Relaxed structures from a DFT study of a free-standing (100) film of 6 cation layers cut from non-polar orthorhombic (Pbcn) Hf0.5Zr0.5O2; indexed on a 4.9 × 5.7 × 5.2 Å cell, Hf and Zr in alternate planes, at +3% biaxial strain, bare

They can include metastable forms, forms that only their symmetry keeps from distorting, and reference structures, such as a clean host or a free molecule. Many lattices were held, and may come from another functional. Learned potentials proposed many of the starting structures, and made any amorphous part.

A bulk crystal (Hf0.5Zr0.5O2), relaxed in r2SCAN+rVV10 with the lattice of the film's plane held:
{"group": "Pnc2", "cell": {"a": 5.365, "b": 4.781, "c": 5.865}, "sites": [["Hf", "2a", 0, 0, 0.1675], ["O", "4c", 0.169, 0.2276, 0.8893], ["O", "4c", 0.3275, 0.7243, 0.6129], ["Zr", "2b", 0.5, 0, 0.8281]]}

A film (6 Hf, 24 O and 6 Zr atoms), relaxed in r2SCAN+rVV10:
36
Lattice="5.3651 0 0 0 5.8653 0 0 0 28.1" pbc="T T F"
O 0.4 0.486 7.003
O 3.058 5.36 7.023
Zr 4.182 0.778 8.04
Hf 1.494 5.113 8.135
O 4.958 5.197 9.21
O 2.264 0.668 9.251
O 4.953 2.304 9.335
O 2.25 3.55 9.318
Hf 1.292 2.003 10.471
Zr 3.984 3.885 10.462
O 3.077 2.271 11.543
O 0.415 3.594 11.555
O 0.414 0.666 11.77
O 3.08 5.186 11.785
Zr 4.002 0.989 12.853
Hf 1.322 4.901 12.858
O 2.219 0.655 13.942
O 4.922 5.2 13.93
O 4.922 2.267 14.17
O 2.219 3.588 14.158
Hf 1.322 1.968 15.242
Zr 4.002 3.922 15.247
O 3.08 2.254 16.315
O 0.414 3.599 16.33
O 0.415 0.661 16.545
O 3.077 5.204 16.558
Zr 3.984 0.952 17.638
Hf 1.292 4.935 17.629
O 2.251 0.617 18.782
O 2.264 3.601 18.849
O 4.953 5.237 18.765
O 4.958 2.264 18.89
Hf 1.495 2.181 19.965
Zr 4.182 3.71 20.06
O 3.058 2.428 21.078
O 0.401 3.419 21.097
